Relaxed structures from a DFT study of interstitial O near the interface of SiO2 on Si3N4

They can include metastable forms and reference structures, such as a clean host or a free molecule. Learned potentials proposed many of the starting structures, and made any amorphous part.

A periodic cell (H11N81O76Si97, charge -2), relaxed in r2SCAN:
265
Lattice="11.3 0 0 0 11.3 0 0.0291 0.0511 25.4063" pbc="T T T"
O 6.305 10.076 0.111
Si 6.882 8.561 0.232
N 1.771 6.423 0.329
Si 3.227 9.657 0.311
O 10.525 10.541 0.31
O 8.997 5.891 0.37
N 10.713 7.825 0.426
Si 9.643 2.206 0.687
O 5.014 5.859 0.761
N 4.199 8.289 0.79
O 11.102 2.9 0.892
N 1.69 9.205 0.895
Si 1.171 1.97 1.042
Si 6.15 4.746 1.088
N 3.796 11.067 1.071
N 8.327 3.059 1.301
Si 3.488 3.804 1.333
Si 5.533 10.852 1.27
Si 10.009 6.585 1.44
N 6.296 0.985 1.571
O 2.569 2.503 1.645
N 5.105 3.457 1.685
N 9.277 0.813 1.802
N 6.657 7.887 1.801
Si 10.644 11.076 1.884
N 11.195 5.464 2.006
Si 1.517 6.09 1.965
Si 7.791 1.546 2.073
N 0.692 0.834 2.19
N 2.719 4.952 2.32
N 7.124 5.236 2.443
Si 5.055 8.325 2.351
Si 1.332 9.116 2.615
Si 5.524 2.094 2.692
Si 8.044 3.84 2.826
N 11.007 9.715 2.846
N 5.238 9.961 2.767
N 9.171 7.082 2.925
Si 3.781 10.911 2.868
Si 7.421 6.885 2.982
H 10.282 9.025 3.011
N 1.52 7.463 3.098
N 7.076 2.484 3.4
H 3.693 6.742 3.42
N 4.344 1.13 3.536
Si 10.981 4.589 3.489
N 2.416 10.106 3.538
N 4.432 7.391 3.648
N 0.883 3.392 3.716
Si 0.704 1.663 3.815
N 9.48 3.824 3.774
Si 2.416 4.21 3.836
H 9.737 1.879 4.111
N 10.455 1.236 4.414
N 11.192 5.97 4.649
Si 9.7 6.728 4.598
N 6.847 7.375 4.584
N 3.62 3.433 4.665
N 1.972 1.109 4.835
Si 1.429 6.812 4.774
Si 3.549 1.803 4.932
N 2.444 5.513 4.868
Si 5.25 7.124 5.144
Si 1.944 10.701 5.137
N 8.484 5.567 5.174
H 7.331 2.499 5.314
Si 9.023 4.007 5.507
N 0.353 10.411 5.675
Si 10.228 0.287 5.772
N 4.932 5.614 5.944
N 9.299 7.809 5.885
H 6.03 9.993 5.907
N 8.012 2.735 6.038
Si 7.815 6.875 5.96
Si 3.453 4.693 6.079
N 1.886 7.707 6.201
N 8.855 10.679 6.231
H 10.98 4.852 6.322
N 3.214 10.192 6.255
N 4.181 1.559 6.509
N 5.059 8.184 6.544
N 10.262 4.206 6.63
N 6.032 10.751 6.578
Si 3.381 8.535 6.791
Si 9.255 9.138 6.962
Si 4.44 11.237 7.009
N 10.711 0.875 7.283
Si 5.786 5.317 7.414
N 7.024 6.549 7.426
Si 0.337 10.658 7.369
Si 4.371 3.024 7.461
N 2.241 5.182 7.457
Si 7.551 10.894 7.529
Si 7.408 2.594 7.672
N 6.047 3.634 7.704
Si 1.838 6.797 7.752
N 7.713 9.091 7.776
Si 6.334 8.117 7.859
N 10.76 9.322 7.977
N 1.609 0.218 8.13
N 6.677 1.134 8.228
Si 10.305 3.792 8.255
N 3.142 7.758 8.343
Si 0.498 1.48 8.413
N 0.636 3.134 8.356
N 8.941 2.778 8.527
Si 2.037 4.032 8.697
N 4.867 5.61 8.828
N 4.173 11.149 8.771
N 3.393 3.005 8.949
N 0.614 7.002 8.987
N 8.72 11.156 9.021
Si 0.252 8.65 9.312
Si 5.592 0.582 9.446
Si 4.261 7.058 9.442
Si 2.559 11.062 9.447
Si 9.334 1.4 9.47
N 5.579 8.182 9.462
N 10.245 4.906 9.563
H 5.19 4.982 9.552
N 11.003 1.18 9.939
N 1.698 9.61 9.902
H 9.407 4.82 10.118
N 1.711 4.814 10.225
Si 0.268 5.765 10.197
N 6.41 10.669 10.315
O 5.044 1.663 10.537
Si 3.544 2.303 10.529
Si 8.027 11.14 10.566
N 2.301 1.066 10.705
Si 5.821 9.176 10.829
N 8.4 1.543 10.909
N 10.896 8.725 10.902
H 8.786 7.08 11.033
N 3.833 6.534 11.054
Si 0.585 0.883 11.35
Si 2.904 5.062 11.404
Si 1.155 9.261 11.481
N 3.624 3.527 11.788
N 11.157 6.277 11.843
Si 9.97 7.569 11.751
O 6.977 8.743 11.939
N 4.425 9.22 11.926
N 8.677 10.742 12.176
Si 3.732 7.683 12.325
N 0.889 10.71 12.304
Si 9.034 1.161 12.411
N 2.009 8.066 12.445
N 10.728 1.63 12.576
O 2.22 5.478 12.838
Si 1.119 6.66 12.95
O 5.607 4.774 12.951
Si 7.399 9.969 12.96
N 6.053 11.097 13.055
Si 4.518 3.577 13.282
N 9.623 8.189 13.317
Si 4.573 10.288 13.317
H 10.129 9.06 13.454
O 8.03 1.643 13.634
O 3.22 11.164 13.559
O 5.399 2.296 13.676
N 4.649 7.095 13.768
Si 1.65 10.787 13.809
Si 6.002 6.009 13.913
O 7.461 6.78 13.906
Si 6.499 1.177 13.955
Si 0.066 1.924 14.104
O 1.174 3.099 14.17
O 0.791 6.915 14.538
Si 8.416 7.987 14.503
O 0.858 0.608 14.637
N 7.563 9.478 14.626
O 3.585 3.793 14.653
O 1.467 9.482 14.726
N 4.829 9.592 14.917
O 10.239 2.248 15.207
O 6.186 5.21 15.331
Si 4.498 7.963 15.251
Si 2.221 3.308 15.4
O 6.41 0.567 15.483
Si 1.498 8.056 15.459
Si 6.291 10.225 15.61
O 3.022 7.671 15.832
O 9.103 7.803 15.962
O 2.418 1.886 16.226
O 5.592 7.438 16.365
O 1.481 4.355 16.458
Si 6.308 6.013 16.719
Si 10.23 2.008 16.793
O 10.463 5.791 16.819
O 0.796 8.239 16.902
O 8.749 1.524 17.161
Si 9.285 6.818 17.223
O 6.195 9.98 17.233
Si 1.687 0.906 17.344
O 0.079 0.984 17.263
Si 0.172 4.669 17.401
O 7.8 6.147 17.351
O 1.962 10.582 17.477
O 10.539 3.371 17.579
O 5.467 5.144 17.754
Si 1.214 9.261 18.1
O 4.7 2.781 18.336
Si 7.98 1.784 18.546
O 7.292 3.255 18.572
O 9.676 7.521 18.648
Si 5.848 10.768 18.607
O 4.383 0.15 18.736
O 6.829 0.716 18.74
O 2.27 1.575 18.709
Si 5.809 3.905 18.714
O 11.097 9.727 18.746
O 0.569 5.119 18.891
Si 3.838 1.638 19.098
O 2.09 8.403 19.198
Si 9.986 8.851 19.539
O 9.057 1.488 19.709
O 8.566 9.582 19.765
O 6.039 9.831 19.927
O 5.733 4.588 20.171
O 3.832 6.543 20.191
Si 0.734 4.96 20.49
Si 2.504 7.456 20.473
O 3.939 2.108 20.639
O 1.844 3.797 20.683
O 1.315 6.425 20.927
Si 7.375 9.825 20.855
O 10.609 8.725 21.043
Si 4.834 5.591 21.069
Si 8.975 0.973 21.243
O 10.658 4.521 21.283
Si 3.13 3.225 21.485
O 7.671 11.307 21.498
O 10.247 11.341 21.598
O 2.886 8.427 21.72
O 5.804 6.511 21.947
O 8.961 2.39 22.033
O 3.982 4.525 21.951
O 7.284 8.675 21.993
Si 10.845 9.934 22.136
O 1.127 10.234 22.355
Si 10.056 3.523 22.464
O 2.658 2.419 22.775
Si 6.826 7.361 22.865
O 11.297 2.632 22.966
Si 2.185 9.169 22.97
O 8.104 6.436 23.255
O 10.133 9.432 23.485
Si 1.414 2.889 23.67
O 9.364 4.306 23.7
O 1.451 4.571 23.716
O 1.259 8.118 23.789
O 3.667 6.493 23.985
O 3.223 9.778 24.058
Si 8.347 5.333 24.446
N 6.117 7.728 24.37
Si 2.525 5.459 24.578
H 9.523 1.789 24.715
O 1.519 1.821 24.879
O 6.942 4.717 25.01
Si 4.71 7.101 25.112
Si 9.968 9.227 25.084
O 3.337 4.194 25.179
O 8.443 8.841 25.298
Si 1.069 7.951 25.391

A periodic cell (H11N81O76Si97, charge +1, net moment 1 μB), relaxed in HSE06:
265
Lattice="11.3 0 0 0 11.3 0 0.0291 0.0511 25.4063" pbc="T T T"
O 6.309 10.148 0.126
Si 6.877 8.629 0.221
N 1.833 6.498 0.337
Si 3.224 9.738 0.295
O 10.516 10.588 0.323
O 9.016 5.903 0.357
N 10.736 7.881 0.418
Si 9.659 2.252 0.683
O 5 5.931 0.79
N 4.205 8.376 0.792
N 1.694 9.276 0.889
O 11.099 2.958 0.962
Si 1.173 2.035 1.06
Si 6.135 4.81 1.072
N 3.786 11.146 1.092
N 8.315 3.09 1.268
Si 3.499 3.848 1.318
Si 5.52 10.91 1.274
Si 10.03 6.63 1.379
N 6.285 1.034 1.617
O 2.571 2.564 1.682
N 5.106 3.52 1.72
N 9.29 0.877 1.831
N 6.637 7.967 1.81
Si 10.645 11.127 1.874
N 11.246 5.54 1.962
Si 1.566 6.161 1.954
Si 7.795 1.595 2.057
N 0.703 0.883 2.208
N 2.747 4.986 2.339
Si 5.043 8.417 2.348
N 7.129 5.288 2.417
Si 1.329 9.199 2.583
Si 5.537 2.16 2.706
Si 8.06 3.902 2.765
N 5.22 10.05 2.793
Si 7.413 6.931 2.922
N 9.168 7.12 2.872
H 10.296 9.058 2.926
N 11.006 9.778 2.86
Si 3.771 11.007 2.879
N 1.516 7.551 3.088
N 7.102 2.553 3.397
Si 11.028 4.637 3.389
H 3.657 6.865 3.438
N 2.407 10.175 3.548
N 4.32 1.257 3.608
N 0.9 3.425 3.719
N 9.539 3.889 3.666
N 4.411 7.492 3.667
Si 0.717 1.694 3.804
Si 2.407 4.229 3.829
H 9.726 1.829 4.032
N 10.476 1.293 4.433
Si 9.685 6.745 4.498
N 11.183 6.009 4.604
N 6.838 7.37 4.557
Si 1.371 6.904 4.72
N 2.41 5.627 4.754
N 1.949 1.133 4.9
Si 3.515 1.834 5.047
N 3.478 3.503 4.96
H 7.548 2.557 5.06
N 8.5 5.574 5.115
Si 5.252 7.222 5.129
Si 1.892 10.711 5.125
Si 9.187 4.08 5.38
N 0.314 10.409 5.693
Si 10.277 0.319 5.756
N 8.205 2.787 5.831
N 9.271 7.805 5.806
Si 3.347 4.954 5.943
Si 7.805 6.858 5.888
N 4.875 5.692 5.993
N 1.889 7.633 6.242
N 8.9 10.687 6.234
H 11.058 4.931 6.307
N 3.049 10.139 6.323
N 5.064 8.283 6.538
N 4.129 1.505 6.639
N 10.349 4.268 6.594
Si 3.357 8.491 6.817
Si 9.269 9.085 6.862
H 5.479 10.648 6.96
Si 4.118 11.153 7.197
N 10.661 0.851 7.312
Si 7.615 2.72 7.379
N 2.417 5.06 7.43
Si 5.8 5.334 7.395
N 7.021 6.584 7.372
Si 0.27 10.617 7.395
N 6.117 3.616 7.519
N 6.928 1.089 7.681
N 7.666 9.186 7.707
Si 7.96 10.896 7.686
Si 1.897 6.705 7.767
Si 6.315 8.143 7.836
Si 4.799 2.515 7.897
N 10.684 9.256 7.965
N 1.512 0.171 8.197
Si 10.398 3.799 8.202
N 0.722 3.089 8.3
N 3.199 7.652 8.35
N 5.92 1.278 8.535
Si 0.434 1.457 8.457
N 8.961 2.825 8.463
Si 2.158 3.914 8.693
N 4.941 5.514 8.847
N 0.632 6.889 8.943
N 3.925 10.92 8.946
N 3.534 2.886 9.04
N 8.701 11.283 9.152
Si 0.169 8.521 9.297
Si 4.319 6.972 9.465
N 5.633 8.103 9.466
Si 9.271 1.557 9.591
N 10.319 4.806 9.571
H 5.35 4.954 9.584
Si 2.325 10.972 9.576
Si 5.244 0.257 9.771
N 1.548 9.496 9.909
N 10.915 1.273 9.984
H 9.443 4.805 10.068
N 1.804 4.751 10.174
Si 0.329 5.676 10.21
N 6.419 10.537 10.312
Si 3.418 2.199 10.699
Si 7.946 11.211 10.678
N 2.112 1.04 10.753
O 4.773 1.316 10.875
N 10.786 8.559 10.872
Si 5.88 9.021 10.893
N 8.291 1.623 10.983
N 3.871 6.466 11.059
H 8.736 6.829 11.117
Si 0.436 0.855 11.423
Si 2.947 5.007 11.422
Si 1.017 9.155 11.495
N 11.185 6.169 11.839
Si 9.915 7.396 11.786
N 3.588 3.458 11.853
N 4.468 9.118 11.923
O 7.066 8.691 11.965
N 8.633 10.792 12.212
Si 3.715 7.614 12.34
N 0.753 10.628 12.284
N 1.978 8.004 12.404
Si 8.96 1.21 12.504
N 10.656 1.63 12.623
O 2.241 5.439 12.825
O 5.542 4.701 13.001
Si 1.121 6.594 12.965
Si 7.408 9.927 13.021
N 6.044 11.038 13.056
N 9.571 8.08 13.318
Si 4.569 10.203 13.325
Si 4.465 3.518 13.381
O 3.165 11.011 13.449
H 10.183 8.862 13.525
O 7.942 1.658 13.693
O 5.308 2.207 13.729
N 4.601 7.036 13.778
Si 1.594 10.708 13.772
O 7.399 6.723 13.907
Si 6.433 1.117 14.007
Si 5.953 5.944 13.958
Si 0.044 1.906 14.155
O 1.114 3.105 14.224
O 0.773 6.863 14.53
Si 8.371 7.899 14.53
O 0.888 0.591 14.569
O 3.526 3.754 14.711
O 1.371 9.416 14.684
N 7.546 9.414 14.657
N 4.812 9.533 14.911
O 10.199 2.156 15.236
Si 4.456 7.911 15.263
O 6.147 5.158 15.367
O 6.37 0.485 15.506
Si 2.158 3.288 15.473
Si 1.449 8.016 15.474
Si 6.258 10.151 15.657
O 2.977 7.651 15.819
O 9.067 7.722 15.969
O 2.337 1.861 16.267
O 5.557 7.392 16.355
O 1.45 4.36 16.5
Si 10.194 1.958 16.836
Si 6.26 5.97 16.757
O 10.409 5.748 16.869
O 0.763 8.213 16.908
O 8.703 1.513 17.179
O 0.035 0.918 17.279
Si 9.234 6.776 17.268
O 6.124 9.925 17.264
Si 1.64 0.866 17.398
Si 0.135 4.645 17.448
O 7.744 6.121 17.384
O 1.931 10.547 17.484
O 10.541 3.321 17.591
O 5.394 5.119 17.774
Si 1.186 9.23 18.115
O 4.635 2.767 18.376
Si 7.921 1.773 18.557
O 7.223 3.234 18.567
Si 5.799 10.744 18.636
O 6.792 0.681 18.723
Si 5.749 3.886 18.74
O 9.617 7.51 18.67
O 4.343 0.133 18.768
O 2.224 1.534 18.754
O 11.068 9.688 18.751
O 0.535 5.1 18.927
Si 3.792 1.614 19.141
O 2.076 8.382 19.196
Si 9.945 8.842 19.554
O 8.997 1.508 19.722
O 8.535 9.586 19.776
O 6.007 9.823 19.956
O 5.713 4.59 20.186
O 3.833 6.561 20.221
Si 0.722 4.969 20.521
Si 2.499 7.463 20.484
O 3.9 2.093 20.678
O 1.825 3.805 20.727
O 1.313 6.433 20.941
Si 7.351 9.839 20.866
Si 4.829 5.598 21.086
O 10.575 8.739 21.058
Si 8.943 0.985 21.249
O 10.644 4.543 21.313
Si 3.121 3.235 21.508
O 7.646 11.317 21.513
O 10.222 0.061 21.591
O 2.873 8.462 21.716
O 3.974 4.536 21.969
O 5.8 6.509 21.976
O 7.268 8.697 22.009
O 8.955 2.394 22.052
Si 10.825 9.962 22.122
O 1.104 10.267 22.347
Si 10.034 3.538 22.468
O 2.654 2.457 22.819
Si 6.816 7.385 22.862
Si 2.181 9.224 22.949
O 11.28 2.676 23.01
O 8.098 6.475 23.271
O 10.126 9.478 23.492
Si 1.403 2.941 23.68
O 9.328 4.31 23.708
O 1.45 4.619 23.76
O 1.277 8.168 23.791
O 3.689 6.544 23.992
O 3.208 9.848 24.054
Si 8.338 5.359 24.43
N 6.123 7.779 24.382
Si 2.55 5.509 24.568
H 9.588 1.802 24.724
O 1.508 1.891 24.913
O 6.927 4.77 25.019
Si 4.713 7.167 25.118
Si 9.966 9.276 25.075
O 3.364 4.246 25.18
Si 1.092 8.007 25.378
O 8.453 8.891 25.362

A periodic cell (H11N81O76Si97), relaxed in HSE06:
265
Lattice="11.3 0 0 0 11.3 0 0.0291 0.0511 25.4063" pbc="T T T"
O 6.307 10.153 0.127
Si 6.875 8.634 0.227
N 1.83 6.504 0.342
Si 3.226 9.743 0.302
O 10.516 10.593 0.32
O 9.021 5.913 0.355
N 10.733 7.886 0.42
Si 9.659 2.261 0.684
O 5.003 5.932 0.787
N 4.206 8.38 0.794
O 11.104 2.963 0.948
N 1.695 9.282 0.893
Si 1.175 2.039 1.059
Si 6.139 4.813 1.079
N 3.789 11.15 1.093
N 8.321 3.104 1.272
Si 3.501 3.854 1.322
Si 5.522 10.917 1.279
Si 10.029 6.638 1.392
N 6.287 1.043 1.613
O 2.575 2.567 1.675
N 5.108 3.525 1.719
N 9.287 0.883 1.817
N 6.638 7.97 1.809
Si 10.644 11.136 1.876
N 11.244 5.546 1.967
Si 1.564 6.167 1.963
Si 7.796 1.608 2.058
N 0.706 0.886 2.2
N 2.744 4.989 2.339
N 7.131 5.297 2.418
Si 5.045 8.421 2.355
Si 1.333 9.208 2.594
Si 5.539 2.164 2.713
Si 8.063 3.91 2.778
N 5.223 10.055 2.792
Si 7.412 6.939 2.934
N 9.167 7.134 2.875
H 10.296 9.069 2.942
N 11.008 9.785 2.855
Si 3.774 11.015 2.888
N 1.517 7.557 3.091
N 7.103 2.561 3.392
Si 11.025 4.649 3.403
H 3.654 6.868 3.435
N 4.322 1.263 3.607
N 2.413 10.18 3.554
N 0.897 3.431 3.712
N 9.539 3.904 3.678
N 4.411 7.492 3.663
Si 0.719 1.697 3.805
Si 2.405 4.232 3.834
H 9.743 1.892 4.083
N 10.477 1.289 4.415
Si 9.682 6.765 4.511
N 11.181 6.024 4.604
N 6.831 7.385 4.557
Si 1.373 6.911 4.729
N 2.407 5.631 4.755
N 1.952 1.137 4.888
N 3.479 3.507 4.952
Si 3.518 1.837 5.06
H 7.578 2.546 5.082
N 8.492 5.596 5.108
Si 5.244 7.225 5.136
Si 1.9 10.719 5.143
Si 9.181 4.106 5.401
Si 10.275 0.321 5.747
N 0.319 10.414 5.688
N 8.233 2.799 5.836
N 9.267 7.821 5.814
Si 3.35 4.953 5.946
Si 7.8 6.879 5.895
N 4.873 5.696 5.988
N 1.887 7.64 6.245
N 8.905 10.693 6.207
H 11.048 4.981 6.345
N 3.047 10.154 6.343
N 5.05 8.288 6.531
N 4.101 1.508 6.641
N 10.341 4.311 6.614
Si 3.351 8.508 6.826
Si 9.241 9.114 6.869
H 5.463 10.63 6.997
Si 4.128 11.173 7.236
N 10.659 0.858 7.299
Si 7.597 2.65 7.374
N 2.413 5.058 7.427
Si 5.808 5.323 7.392
N 7.01 6.601 7.369
Si 0.259 10.622 7.394
N 6.895 1.076 7.498
N 6.122 3.621 7.495
Si 7.906 10.967 7.627
N 7.637 9.222 7.675
Si 1.897 6.703 7.768
Si 6.306 8.166 7.827
Si 4.837 2.478 7.906
N 10.672 9.262 7.964
N 1.493 0.169 8.21
Si 10.377 3.803 8.215
N 0.709 3.092 8.307
N 3.194 7.653 8.351
Si 0.418 1.459 8.46
N 8.955 2.829 8.466
N 5.936 1.312 8.565
Si 2.159 3.904 8.69
N 4.939 5.516 8.841
N 0.626 6.889 8.937
N 3.533 2.884 9.04
N 3.912 10.921 8.977
N 8.666 11.28 9.125
Si 0.157 8.523 9.29
Si 4.32 6.97 9.459
N 5.624 8.109 9.462
Si 9.241 1.546 9.571
N 10.299 4.83 9.575
H 5.322 4.928 9.569
Si 2.32 10.971 9.583
Si 5.266 0.31 9.742
N 1.532 9.493 9.912
N 10.89 1.267 9.98
H 9.473 4.712 10.139
N 1.798 4.754 10.171
Si 0.322 5.678 10.203
N 6.391 10.545 10.334
Si 7.925 11.21 10.648
Si 3.41 2.193 10.69
N 2.089 1.043 10.761
O 4.743 1.301 10.902
N 10.772 8.547 10.868
Si 5.856 9.035 10.885
N 8.284 1.617 10.981
N 3.865 6.467 11.058
H 8.719 6.816 11.127
Si 0.419 0.853 11.409
Si 2.94 5.006 11.415
Si 1 9.15 11.492
N 11.177 6.162 11.841
Si 9.904 7.386 11.78
N 3.577 3.458 11.853
N 4.446 9.118 11.929
O 7.031 8.681 11.971
N 8.615 10.78 12.196
Si 3.701 7.613 12.336
N 0.731 10.621 12.286
N 1.964 8.003 12.412
Si 8.946 1.193 12.488
N 10.642 1.621 12.623
O 2.237 5.441 12.824
O 5.539 4.701 13.001
Si 1.111 6.59 12.962
Si 7.388 9.928 13.003
N 6.025 11.037 13.069
N 9.567 8.075 13.315
Si 4.55 10.205 13.32
Si 4.457 3.516 13.368
H 10.154 8.883 13.493
O 3.145 11.009 13.464
O 7.94 1.643 13.694
O 5.306 2.215 13.742
N 4.592 7.034 13.781
Si 1.572 10.704 13.768
O 7.393 6.72 13.917
Si 6.427 1.117 14.004
Si 5.944 5.946 13.954
Si 0.032 1.899 14.145
O 1.107 3.096 14.215
O 0.768 6.853 14.534
Si 8.364 7.907 14.521
O 0.869 0.585 14.578
N 7.537 9.418 14.647
O 3.519 3.756 14.707
O 1.35 9.416 14.692
N 4.799 9.535 14.913
O 10.199 2.17 15.24
Si 4.447 7.913 15.26
O 6.136 5.161 15.369
O 6.364 0.491 15.51
Si 2.151 3.286 15.458
Si 1.439 8.012 15.468
Si 6.251 10.155 15.641
O 2.968 7.654 15.821
O 9.057 7.73 15.968
O 2.334 1.862 16.263
O 5.542 7.396 16.362
O 1.437 4.354 16.492
Si 10.193 1.963 16.834
Si 6.251 5.977 16.753
O 10.396 5.747 16.868
O 0.759 8.207 16.91
O 8.704 1.514 17.18
O 0.032 0.923 17.285
Si 9.224 6.781 17.261
O 6.127 9.928 17.257
Si 1.638 0.867 17.389
Si 0.128 4.646 17.442
O 7.735 6.127 17.386
O 1.927 10.548 17.482
O 10.533 3.323 17.602
O 5.392 5.123 17.777
Si 1.184 9.229 18.109
O 4.637 2.769 18.377
Si 7.922 1.775 18.556
O 7.224 3.236 18.57
Si 5.802 10.745 18.625
O 6.792 0.683 18.726
O 2.225 1.533 18.747
Si 5.751 3.89 18.739
O 9.611 7.513 18.667
O 4.345 0.135 18.764
O 11.068 9.688 18.75
O 0.534 5.107 18.919
Si 3.792 1.614 19.136
O 2.076 8.387 19.197
Si 9.944 8.842 19.552
O 8.996 1.51 19.723
O 8.536 9.59 19.776
O 6.008 9.826 19.95
O 5.715 4.593 20.186
O 3.832 6.566 20.222
Si 0.72 4.972 20.512
Si 2.498 7.468 20.485
O 3.896 2.094 20.673
O 1.826 3.809 20.716
O 1.311 6.435 20.936
Si 7.349 9.842 20.863
Si 4.83 5.602 21.086
O 10.572 8.739 21.056
Si 8.944 0.987 21.25
O 10.643 4.544 21.306
Si 3.117 3.239 21.502
O 7.646 11.319 21.512
O 10.222 0.06 21.59
O 2.87 8.462 21.719
O 3.973 4.538 21.963
O 5.801 6.512 21.976
O 7.264 8.699 22.005
O 8.959 2.396 22.051
Si 10.825 9.96 22.124
O 1.104 10.265 22.345
Si 10.036 3.543 22.469
O 2.65 2.463 22.812
Si 6.814 7.39 22.867
O 11.284 2.686 23.007
Si 2.18 9.225 22.956
O 8.097 6.481 23.271
O 10.125 9.479 23.492
Si 1.406 2.95 23.684
O 9.326 4.321 23.7
O 1.452 4.628 23.758
O 1.274 8.172 23.797
O 3.687 6.549 23.995
O 3.207 9.852 24.057
Si 8.339 5.367 24.436
N 6.12 7.786 24.382
Si 2.548 5.517 24.577
H 9.58 1.823 24.721
O 1.514 1.895 24.908
O 6.929 4.776 25.019
Si 4.713 7.171 25.124
Si 9.966 9.281 25.08
O 3.361 4.251 25.182
Si 1.09 8.015 25.388
O 8.45 8.896 25.351
